Relaxed structures from a DFT study of an O vacancy near the interface of amorphous Al2O3 on amorphous InGaZnO4

They can include metastable forms and reference structures, such as a clean host or a free molecule. Learned potentials proposed many of the starting structures, and made any amorphous part.

A periodic cell (Al52Ga20In20O157Zn20), relaxed in r2SCAN:
269
Lattice="11 0 0 0 11 0 0 0 25.6374" pbc="T T T"
O 7.569 9.516 0.19
O 0.297 9.942 0.226
Ga 8.295 3.767 0.28
In 2.584 3.946 0.495
O 5.695 7.208 0.625
Zn 3.582 0.505 0.685
Zn 7.007 0.293 0.765
Ga 5.702 5.32 1.042
In 9.407 9.122 1.012
O 9 5.311 1.107
In 10.959 6.166 1.148
In 3.583 7.528 1.08
O 1.396 7.734 1.121
O 5.851 3.231 1.178
O 3.848 5.387 1.32
O 9.066 2.645 1.556
Zn 10.95 2.916 1.619
O 3.327 9.803 1.608
O 0.424 1.001 1.741
O 3.225 2.201 1.704
Zn 1.448 9.643 1.854
O 0.959 4.454 2.143
O 5.758 0.307 2.376
O 8.715 10.673 2.382
O 9.627 7.579 2.488
Ga 5.568 2.137 2.577
O 6.408 5.582 2.804
Zn 8.429 5.889 2.924
Ga 10.302 0.338 3.035
O 4.293 7.694 3.095
Zn 8.689 2.92 3.397
Ga 2.761 1.994 3.457
O 0.332 9.761 3.475
In 4.252 9.872 3.512
O 1.002 6.74 3.668
O 7.023 2.148 3.806
Zn 4.938 4.774 3.87
Ga 1.3 4.91 3.916
O 4.495 2.735 4.046
Ga 10.68 8.005 3.955
In 7.307 10.97 4.134
O 2.868 0.347 4.179
O 9.438 4.469 4.258
Zn 2.837 7.135 4.256
In 6.032 7.326 4.319
O 9.978 1.5 4.419
O 1.564 2.998 4.397
O 3.148 5.196 4.49
O 6.003 9.396 4.505
O 8.003 6.926 4.88
Zn 1.558 10.154 5.016
O 2.936 8.825 5.139
O 6.315 4.4 5.346
Zn 10.745 3.188 5.369
O 8.732 10.104 5.429
Ga 5.879 2.611 5.455
O 10.667 8.146 5.766
O 0.801 4.896 5.873
In 8.322 5.073 5.927
O 6.396 0.957 5.952
O 5.002 6.736 6.108
In 2.676 3.889 6.173
In 9.831 0.543 6.427
In 8.672 8.271 6.545
Zn 0.285 6.526 6.74
O 0.826 10.685 6.75
In 3.86 8.242 6.939
O 9.889 2.597 7.039
O 4.542 3.36 7.032
Zn 5.656 5.211 7.241
Zn 2.584 0.668 7.287
O 1.82 2.416 7.32
O 9.394 6.315 7.37
O 4.107 10.37 7.354
O 1.731 7.615 7.618
In 6.364 10.765 7.635
O 7.47 4.344 7.73
O 6.975 8.736 7.674
Ga 0.771 9.21 7.9
O 8.455 0.389 8.061
In 8.121 2.493 8.501
O 10.061 8.994 8.612
O 6.131 1.721 8.74
Ga 4.459 2.45 8.667
In 0.298 2.976 8.734
Zn 8.614 5.418 8.986
O 5.704 5.965 9.081
O 4.18 8.248 9.055
O 3.376 1.017 9.245
Ga 3.913 10.109 9.307
O 1.926 9.682 9.352
O 0.013 1.048 9.513
In 6.304 8.002 9.531
O 9.466 3.741 9.633
Zn 2.195 7.57 9.599
O 5.772 10.233 9.791
In 9.401 10.854 9.911
O 1.66 3.934 9.964
Ga 9.913 7.841 10.128
Zn 1.636 0.374 10.232
O 4.386 3.487 10.197
O 8.235 6.977 10.175
Ga 4.663 5.303 10.416
O 0.425 6.877 10.366
Zn 6.274 1.003 10.616
O 8.157 1.431 10.577
O 3.171 6.433 10.806
Ga 2.803 3.005 11.145
O 9.741 9.313 11.289
In 1.187 5.329 11.602
O 2.168 1.4 11.718
In 9.228 2.821 11.714
O 3.381 9.401 11.807
O 5.46 5.922 11.998
Zn 7.555 6.262 11.993
Ga 4.231 7.54 11.981
O 5.879 8.48 12.046
O 5.258 1.201 12.216
O 10.982 3.672 12.268
O 8.147 4.51 12.39
O 2.886 4.243 12.469
Zn 5.009 10.312 12.466
O 10.139 1.069 12.796
Ga 0.951 1.274 13.079
Ga 9.807 8.927 13.095
O 8.318 7.728 13.224
Ga 2.3 9.132 13.326
O 0.568 8.28 13.412
Zn 4.354 4.878 13.453
O 3.272 7.379 13.513
Ga 5.948 2.022 13.679
O 0.639 5.607 13.658
O 7.799 2.173 13.776
Ga 6.71 8.434 13.788
O 1.554 10.759 13.93
O 5.885 3.83 13.992
Al 0.078 3.998 14.057
Al 7.769 4.048 14.052
O 6.289 10.2 14.094
O 1.037 2.543 14.351
Al 0.682 6.992 14.648
O 9.501 9.923 14.591
In 9.322 1.058 14.796
O 9.46 3.816 14.844
O 7.479 5.577 15.032
O 3.155 9.255 15.106
O 5.757 7.614 15.246
O 4.148 5.708 15.334
Al 3.675 7.527 15.33
O 5.336 1.456 15.379
O 10.235 7.238 15.603
Al 1.982 10.448 15.67
Al 6.211 10.943 15.691
O 3.098 3.422 15.841
Al 5.847 5.707 15.835
O 2.003 6.798 15.755
Al 8.671 6.489 16.032
Al 1.433 2.538 16.099
O 0.688 4.282 16.119
Al 2.472 5.068 16.094
Al 9.855 8.975 16.058
O 7.856 0.31 16.241
O 2.274 1.015 16.321
Al 4.618 2.768 16.416
O 8.213 8.24 16.361
O 0.491 9.673 16.378
O 10.558 1.882 16.475
Al 9.845 3.586 16.667
O 5.767 4.11 16.771
O 5.556 9.761 16.81
Al 6.539 8.226 16.942
O 8.094 2.817 17.238
O 8.947 5.155 17.192
O 3.984 7.675 17.299
O 6.665 6.395 17.378
Al 7.301 4.332 17.622
O 2.748 10.172 17.699
Al 7.922 1.165 17.786
O 4.317 1.946 17.935
O 2.551 5.228 17.865
Al 4.211 9.321 17.855
O 1.562 2.595 18.073
Al 1.001 9.596 18.093
Al 2.655 1.067 18.156
Al 2.756 6.892 18.342
O 10.334 3.525 18.503
Al 10.906 1.805 18.648
Al 1.171 4.325 18.631
O 1.395 7.962 18.574
O 10.206 9.109 18.572
O 6.505 0.547 18.651
O 6.772 8.511 18.72
O 0.891 0.223 18.837
O 9.344 0.83 18.769
O 0.134 5.764 18.886
Al 9.477 5.057 19.215
Al 7.225 6.796 19.151
O 7.488 4.746 19.334
O 8.96 6.843 19.34
Al 10.711 7.451 19.28
Al 5.136 1.523 19.477
O 4.573 9.358 19.637
Al 9.498 10.317 19.666
Al 6.402 9.98 19.794
O 3.356 0.899 19.897
O 3.482 6.757 19.953
O 1.891 4.266 20.343
O 5.97 6.399 20.352
O 0.464 1.934 20.456
O 6.005 2.813 20.457
O 8.01 10.194 20.518
Al 0.994 0.22 20.727
Al 4.867 7.777 20.747
Al 6.172 4.634 20.783
O 5.586 0.362 20.885
O 9.793 4.718 20.945
O 2.08 9.775 20.851
O 0.123 7.49 21.009
Al 3.776 10.479 20.96
Al 2.97 5.49 21.06
O 10.463 10.393 21.094
Al 1.319 3.021 21.476
O 6.225 8.788 21.462
O 4.396 4.582 21.632
Al 6.611 1.67 21.82
Al 0.079 5.795 21.816
Al 1.681 8.19 21.772
O 3.634 8.275 22.005
Al 7.608 9.633 22.143
O 8.278 2.354 22.244
O 1.85 6.301 22.16
O 7.206 4.866 22.298
Al 8.887 4.202 22.385
O 1.024 0.486 22.547
O 2.711 2.475 22.497
O 0.466 4 22.639
O 3.89 10.953 22.769
Al 4.161 3.385 22.917
Al 10.628 10.261 22.878
O 7.012 0.123 23.013
O 9.079 9.096 22.994
O 5.621 2.404 23.131
O 9.802 5.951 23.091
Al 2.495 0.878 23.315
O 0.786 8.877 23.272
O 5.036 6.449 23.58
Al 4.158 7.921 23.631
Al 6.593 5.778 23.697
Al 9.293 7.477 23.754
Al 5.375 10.848 23.756
Al 8.706 1.726 23.864
O 10.016 0.555 24.19
O 9.332 3.553 24.196
O 7.593 7.182 24.188
O 5.37 9.137 24.234
Al 0.116 3.965 24.329
O 4.068 3.481 24.688
O 2.844 8.061 24.762
O 2.178 0.578 24.983
Al 5.717 2.636 25.03
Al 1.062 8.413 25.006
O 6.704 4.628 25.089
O 5.217 0.815 25.247
O 7.506 1.974 25.168
O 1.013 5.18 25.206
O 10.281 7.686 25.216
Al 6.566 8.246 25.189
O 0.618 2.61 25.348
Al 0.466 0.77 25.501

A periodic cell (Al52Ga20In20O157Zn20, charge +1, net moment 1 μB), relaxed in r2SCAN:
269
Lattice="11 0 0 0 11 0 0 0 25.6374" pbc="T T T"
O 7.558 9.461 0.243
O 0.276 9.883 0.198
Ga 8.306 3.739 0.265
In 2.572 3.925 0.444
Zn 6.918 0.25 0.604
Zn 3.541 0.524 0.628
O 5.719 7.149 0.687
In 9.419 9.056 1
Ga 5.693 5.255 1.121
O 8.956 5.276 1.15
In 3.564 7.443 1.053
O 1.383 7.69 1.112
O 5.863 3.171 1.2
In 10.939 6.108 1.162
O 3.834 5.34 1.281
O 9.149 2.592 1.475
O 3.055 2.165 1.603
Zn 0.059 2.851 1.573
O 3.344 9.822 1.578
O 0.448 0.931 1.69
Zn 1.469 9.613 1.786
O 0.941 4.435 2.175
O 5.891 0.251 2.355
O 9.674 7.523 2.502
O 8.887 10.501 2.497
Ga 5.767 2.081 2.626
O 6.381 5.484 2.91
Zn 8.43 5.856 2.979
Ga 10.441 0.29 3.064
O 4.281 7.65 3.056
Zn 8.929 2.911 3.306
Ga 2.872 2.038 3.394
In 4.3 9.785 3.415
O 0.492 9.739 3.495
O 1.104 6.708 3.675
O 7.295 2.013 3.762
O 4.579 2.632 3.911
Ga 1.439 4.864 3.933
Ga 10.807 7.974 3.898
In 7.398 10.783 4.003
Zn 4.952 4.555 4.106
O 3.071 0.385 4.279
O 9.346 4.506 4.296
Zn 2.92 7.061 4.322
In 5.999 7.222 4.274
O 10.117 1.503 4.393
O 1.597 2.926 4.355
O 6.035 9.305 4.429
O 3.199 5.141 4.55
O 7.95 6.922 4.939
O 3 8.829 5.111
Zn 1.637 10.186 5.102
Zn 10.577 3.35 5.441
Ga 6.861 2.524 5.518
O 6.299 4.251 5.511
O 10.611 8.115 5.684
O 8.519 10.284 5.707
O 0.838 4.907 5.833
Zn 4.112 0.812 5.927
O 6.079 0.915 5.853
In 8.244 5.109 6.044
O 5.032 6.754 6.119
In 2.36 3.436 6.325
In 9.884 0.764 6.444
O 8.544 2.665 6.379
In 8.711 8.284 6.543
Zn 0.345 6.562 6.692
O 0.661 10.656 6.65
In 3.871 8.242 6.93
O 0.359 2.52 7.071
O 4.378 10.353 7.193
Zn 5.484 5.275 7.372
O 9.459 6.317 7.38
O 4.005 3.885 7.526
O 1.717 7.719 7.596
In 6.621 10.755 7.558
O 7.109 8.727 7.782
O 7.324 4.603 7.917
Ga 0.782 9.345 7.904
O 8.58 0.576 8.137
In 7.977 2.659 8.531
O 6.068 1.81 8.599
Ga 4.406 2.587 8.746
O 10.09 9.078 8.665
Zn 8.581 5.581 9.036
O 4.158 8.408 9.017
Ga 3.949 10.309 9.048
In 0.266 3.051 9.096
O 5.629 6.146 9.199
O 3.412 1.119 9.271
O 1.972 9.789 9.297
O 9.394 3.811 9.589
Zn 2.237 7.717 9.601
In 6.26 8.133 9.626
O 5.818 10.338 9.672
O 0.027 1.135 9.805
O 1.839 3.941 9.993
In 9.401 10.937 9.984
Zn 1.746 0.433 10.245
O 8.259 7.083 10.237
Ga 9.949 7.926 10.163
O 4.539 3.504 10.388
O 0.458 6.945 10.367
Ga 4.667 5.351 10.504
Zn 6.182 1.069 10.555
O 8.07 1.494 10.586
O 3.162 6.508 10.813
Ga 2.926 3.014 11.274
O 9.737 9.384 11.335
In 1.273 5.424 11.61
O 2.212 1.434 11.794
In 9.13 2.813 11.781
O 3.315 9.422 11.882
Zn 7.544 6.312 12.02
Ga 4.196 7.61 12.015
O 5.848 8.566 11.965
O 10.938 3.739 12.103
O 5.449 6.011 12.08
O 5.226 1.25 12.199
O 8.125 4.554 12.397
O 2.891 4.32 12.523
Zn 4.905 10.383 12.487
O 10.124 1.141 12.833
Ga 0.947 1.299 13.113
Ga 9.777 8.951 13.136
O 8.269 7.782 13.222
O 0.521 8.265 13.432
Ga 2.234 9.134 13.37
Zn 4.353 4.969 13.514
O 3.239 7.364 13.535
Ga 5.928 2.062 13.667
O 0.606 5.607 13.657
O 7.788 2.214 13.76
Ga 6.658 8.48 13.768
Al 10.988 4.006 13.879
O 5.87 3.863 13.989
O 1.483 10.771 13.959
Al 7.74 4.098 14.065
O 6.217 10.237 14.07
O 1.015 2.655 14.322
O 9.479 9.939 14.627
Al 0.632 6.979 14.678
In 9.286 1.064 14.821
O 9.465 3.876 14.813
O 7.453 5.614 15.034
O 3.114 9.268 15.109
O 5.726 7.652 15.226
Al 3.644 7.545 15.349
O 5.304 1.488 15.355
O 4.134 5.736 15.38
O 10.194 7.244 15.633
Al 1.954 10.466 15.694
Al 6.157 10.966 15.68
O 3.069 3.443 15.836
O 1.97 6.797 15.762
Al 5.833 5.733 15.86
Al 1.393 2.565 16.094
Al 2.464 5.085 16.129
Al 8.624 6.511 16.071
Al 9.829 8.988 16.112
O 7.804 0.313 16.226
O 2.251 1.046 16.298
O 0.69 4.293 16.35
O 10.533 1.898 16.407
Al 4.589 2.79 16.411
O 8.178 8.268 16.369
O 0.475 9.677 16.382
Al 9.846 3.601 16.661
O 5.751 4.123 16.77
O 5.516 9.786 16.804
Al 6.509 8.261 16.942
O 8.072 2.798 17.202
O 8.904 5.143 17.19
O 3.956 7.702 17.3
O 6.644 6.432 17.369
Al 7.284 4.296 17.626
O 2.719 10.195 17.68
Al 7.894 1.157 17.778
O 4.297 1.955 17.923
O 2.586 5.243 17.89
Al 4.182 9.344 17.86
Al 2.633 1.082 18.146
O 1.525 2.563 18.097
Al 0.979 9.594 18.092
Al 2.745 6.907 18.355
O 10.275 3.497 18.512
Al 1.123 4.337 18.513
O 10.162 9.091 18.519
O 6.48 0.549 18.649
O 1.374 7.966 18.577
O 9.322 0.812 18.748
Al 10.882 1.804 18.703
O 6.742 8.527 18.722
O 0.088 5.763 18.833
O 0.852 0.202 18.851
Al 7.194 6.804 19.145
Al 9.446 5.048 19.207
O 7.453 4.74 19.327
O 8.928 6.84 19.336
Al 10.682 7.437 19.26
Al 5.113 1.527 19.469
O 4.548 9.361 19.638
Al 9.47 10.294 19.642
Al 6.378 9.988 19.796
O 3.342 0.896 19.881
O 3.459 6.771 19.964
O 1.838 4.273 20.298
O 5.982 2.812 20.448
O 5.948 6.401 20.352
O 0.423 1.901 20.484
O 7.99 10.187 20.514
Al 0.959 0.184 20.73
Al 6.146 4.633 20.778
Al 4.844 7.774 20.751
O 2.068 9.756 20.845
O 5.57 0.364 20.883
O 9.767 4.708 20.931
Al 3.752 10.48 20.942
Al 2.935 5.47 21.029
O 0.109 7.462 20.986
O 10.437 10.334 21.075
Al 1.303 3.026 21.436
O 6.195 8.789 21.471
O 4.365 4.573 21.619
Al 6.595 1.666 21.803
Al 0.063 5.77 21.797
Al 1.67 8.157 21.756
O 3.617 8.251 22.017
Al 7.594 9.614 22.136
O 8.263 2.337 22.228
O 1.832 6.277 22.152
O 7.178 4.85 22.301
Al 8.864 4.192 22.37
O 0.988 0.432 22.544
O 2.685 2.448 22.469
O 0.452 3.986 22.617
O 3.869 10.931 22.751
Al 4.14 3.358 22.891
Al 10.603 10.205 22.863
O 7 0.1 23.017
O 9.052 9.054 22.994
O 5.611 2.395 23.117
O 9.784 5.917 23.079
Al 2.464 0.849 23.283
O 0.76 8.821 23.26
O 5.022 6.425 23.631
Al 4.147 7.898 23.634
Al 6.571 5.735 23.72
Al 9.27 7.434 23.749
Al 5.351 10.811 23.725
Al 8.688 1.692 23.84
O 9.983 0.506 24.176
O 9.313 3.527 24.185
O 7.581 7.134 24.214
Al 0.097 3.924 24.3
O 5.361 9.11 24.263
O 4.057 3.451 24.665
O 2.83 8.027 24.765
O 2.149 0.5 24.938
Al 5.716 2.642 25.013
Al 1.043 8.354 24.986
O 6.682 4.569 25.104
O 5.195 0.797 25.217
O 7.494 1.938 25.152
O 0.977 5.132 25.211
O 10.263 7.622 25.215
Al 6.55 8.191 25.215
O 0.614 2.554 25.285
Al 0.441 0.716 25.45

A periodic cell (Al52Ga20In20O157Zn20, charge +2), relaxed in r2SCAN:
269
Lattice="11 0 0 0 11 0 0 0 25.6374" pbc="T T T"
O 0.255 9.881 0.194
Ga 8.293 3.729 0.265
O 7.526 9.45 0.268
In 2.555 3.908 0.445
Zn 6.892 0.245 0.594
Zn 3.514 0.549 0.62
O 5.7 7.137 0.706
In 3.538 7.408 1.032
In 9.402 9.051 0.987
Ga 5.674 5.242 1.139
In 10.913 6.109 1.134
O 1.367 7.684 1.091
O 5.851 3.163 1.224
O 8.938 5.263 1.162
O 3.811 5.317 1.313
O 9.131 2.575 1.479
O 3.323 9.825 1.542
O 3.038 2.165 1.646
Zn 0.038 2.843 1.563
O 0.44 0.928 1.685
Zn 1.452 9.6 1.766
O 0.91 4.428 2.183
O 5.88 0.248 2.372
O 9.667 7.516 2.495
O 8.896 10.483 2.513
Ga 5.769 2.082 2.654
O 6.355 5.475 2.939
Zn 8.419 5.843 2.987
Ga 10.45 0.281 3.064
O 4.268 7.634 3.05
Zn 8.928 2.904 3.304
In 4.303 9.76 3.334
Ga 2.876 2.061 3.441
O 0.51 9.739 3.494
O 1.138 6.75 3.636
O 7.306 1.99 3.786
Ga 1.406 4.904 3.903
Ga 10.803 7.977 3.881
O 4.591 2.622 3.963
In 7.406 10.758 3.998
Zn 4.955 4.551 4.157
O 3.077 0.382 4.299
O 9.338 4.482 4.301
Zn 2.921 7.086 4.34
In 5.995 7.229 4.282
O 10.15 1.485 4.413
O 1.646 2.965 4.442
O 5.992 9.324 4.447
O 3.175 5.146 4.628
O 7.947 6.924 4.942
O 3.036 8.844 5.143
Zn 1.624 10.145 5.116
Zn 10.614 3.291 5.447
Ga 6.925 2.512 5.55
O 6.339 4.23 5.535
Zn 4.319 0.472 5.742
O 10.605 8.15 5.665
O 8.514 10.251 5.702
O 0.73 5.014 5.753
O 6.168 0.895 5.908
In 8.286 5.116 6.048
O 5.028 6.708 6.117
In 2.327 3.76 6.34
In 9.86 0.701 6.444
O 8.625 2.625 6.41
In 8.711 8.278 6.563
Zn 0.322 6.63 6.713
O 0.674 10.68 6.666
In 3.893 8.197 6.965
O 0.577 2.67 7.09
O 4.443 10.293 7.22
O 4.057 3.702 7.391
Zn 5.534 5.22 7.361
O 9.459 6.336 7.392
O 1.728 7.726 7.599
In 6.661 10.74 7.644
O 7.106 8.699 7.8
O 7.373 4.577 7.918
Ga 0.791 9.363 7.928
O 8.612 0.552 8.174
O 6.103 1.802 8.625
In 8.018 2.646 8.574
O 10.099 9.067 8.658
Ga 4.428 2.541 8.759
O 4.176 8.384 9.046
In 0.3 3.072 9.113
Zn 8.607 5.571 9.056
Ga 3.975 10.277 9.08
O 3.412 1.081 9.198
O 5.599 6.105 9.157
O 1.99 9.767 9.309
O 9.435 3.825 9.607
Zn 2.22 7.71 9.63
In 6.273 8.092 9.65
O 0.057 1.119 9.696
O 5.836 10.329 9.707
O 1.855 3.983 10.006
In 9.432 10.971 10.065
Zn 1.767 0.442 10.201
O 8.254 7.077 10.238
Ga 9.944 7.93 10.163
O 4.515 3.498 10.364
O 0.444 6.932 10.362
Ga 4.652 5.345 10.496
Zn 6.219 1.064 10.591
O 8.094 1.537 10.596
O 3.156 6.5 10.82
Ga 2.913 3.037 11.294
O 9.733 9.375 11.344
In 1.243 5.423 11.646
O 2.206 1.438 11.747
In 9.162 2.84 11.835
O 3.334 9.413 11.864
Zn 7.555 6.323 12.044
Ga 4.205 7.602 12.012
O 5.866 8.548 11.963
O 5.453 6 12.058
O 5.216 1.247 12.197
O 10.976 3.717 12.195
O 8.117 4.562 12.396
O 2.89 4.326 12.549
Zn 4.909 10.374 12.498
O 10.112 1.071 12.767
Ga 0.931 1.27 13.059
O 8.281 7.791 13.234
Ga 9.785 8.967 13.16
O 0.525 8.279 13.431
Ga 2.248 9.124 13.356
Zn 4.366 4.971 13.515
O 3.245 7.364 13.529
Ga 5.928 2.055 13.664
O 7.789 2.199 13.727
O 0.576 5.644 13.651
Ga 6.668 8.481 13.78
O 1.509 10.765 13.923
O 5.875 3.856 13.989
Al 0.058 4.021 14.032
Al 7.736 4.095 14.063
O 6.217 10.236 14.067
O 1.008 2.56 14.308
Al 0.625 7.004 14.688
O 9.487 9.951 14.655
In 9.293 1.071 14.808
O 9.434 3.823 14.811
O 7.456 5.618 15.03
O 3.134 9.272 15.097
O 5.725 7.649 15.226
O 5.302 1.487 15.349
Al 3.647 7.547 15.346
O 4.131 5.736 15.374
O 10.197 7.262 15.658
Al 1.966 10.47 15.661
Al 6.155 10.968 15.679
O 3.07 3.443 15.816
O 1.973 6.81 15.757
Al 5.832 5.737 15.855
Al 1.409 2.552 16.067
O 0.657 4.293 16.08
Al 2.442 5.081 16.092
Al 8.622 6.525 16.069
O 7.798 0.336 16.216
Al 9.833 9.003 16.158
O 2.264 1.039 16.293
O 10.535 1.893 16.439
Al 4.59 2.796 16.4
O 8.169 8.279 16.364
O 0.5 9.68 16.36
Al 9.824 3.597 16.648
O 5.75 4.128 16.762
O 5.517 9.785 16.803
Al 6.506 8.26 16.943
O 8.074 2.815 17.217
O 8.911 5.153 17.184
O 3.952 7.693 17.299
O 6.646 6.429 17.368
Al 7.278 4.317 17.624
O 2.732 10.199 17.687
Al 7.884 1.169 17.772
O 4.298 1.969 17.916
O 2.518 5.231 17.859
Al 4.184 9.337 17.857
Al 2.639 1.09 18.132
O 1.53 2.598 18.051
Al 0.999 9.605 18.068
Al 2.724 6.896 18.336
O 10.308 3.523 18.482
O 10.15 9.104 18.465
O 6.473 0.557 18.647
Al 10.876 1.803 18.635
Al 1.145 4.322 18.627
O 1.365 7.975 18.571
O 9.314 0.82 18.736
O 6.731 8.526 18.724
O 0.856 0.216 18.82
O 0.107 5.763 18.866
Al 7.193 6.807 19.146
Al 9.446 5.06 19.192
Al 10.682 7.449 19.248
O 7.454 4.756 19.327
O 8.932 6.852 19.314
Al 5.109 1.542 19.462
O 4.542 9.367 19.638
Al 9.46 10.297 19.618
Al 6.371 9.996 19.79
O 3.336 0.916 19.875
O 3.45 6.754 19.944
O 1.867 4.253 20.332
O 0.428 1.918 20.439
O 5.945 6.408 20.356
O 5.973 2.826 20.45
O 7.985 10.185 20.505
Al 0.953 0.199 20.699
Al 4.833 7.78 20.735
Al 6.143 4.643 20.784
O 2.067 9.772 20.841
O 5.563 0.376 20.881
O 9.756 4.715 20.919
Al 3.749 10.499 20.928
O 0.093 7.484 20.979
O 10.437 10.335 21.045
Al 2.939 5.483 21.051
Al 1.29 3.004 21.454
O 6.178 8.799 21.476
O 4.366 4.588 21.646
Al 1.659 8.17 21.744
Al 6.584 1.678 21.801
Al 0.042 5.786 21.783
O 3.601 8.226 22.007
O 1.805 6.281 22.146
Al 7.583 9.62 22.128
O 8.254 2.341 22.227
O 7.173 4.852 22.31
Al 8.862 4.193 22.365
O 0.968 0.461 22.519
O 2.679 2.449 22.485
O 0.42 3.972 22.613
O 3.859 10.925 22.745
Al 10.592 10.214 22.836
Al 4.132 3.359 22.901
O 6.995 0.106 23.021
O 9.042 9.059 22.984
O 5.602 2.396 23.125
O 9.77 5.919 23.072
O 0.755 8.843 23.249
Al 2.45 0.84 23.272
Al 4.138 7.9 23.625
Al 6.561 5.729 23.731
O 5.015 6.429 23.668
Al 9.251 7.437 23.736
Al 5.341 10.811 23.721
Al 8.666 1.683 23.835
O 9.973 0.507 24.167
O 9.298 3.525 24.196
O 7.571 7.13 24.227
Al 0.082 3.917 24.297
O 5.346 9.111 24.268
O 4.048 3.445 24.681
O 2.815 8.022 24.754
O 2.129 0.495 24.929
Al 5.707 2.642 25.02
Al 1.029 8.359 24.967
O 6.663 4.558 25.119
O 5.179 0.796 25.221
O 7.48 1.933 25.159
O 0.967 5.121 25.213
O 10.249 7.622 25.201
Al 6.524 8.178 25.22
O 0.609 2.552 25.29
Al 0.422 0.711 25.439
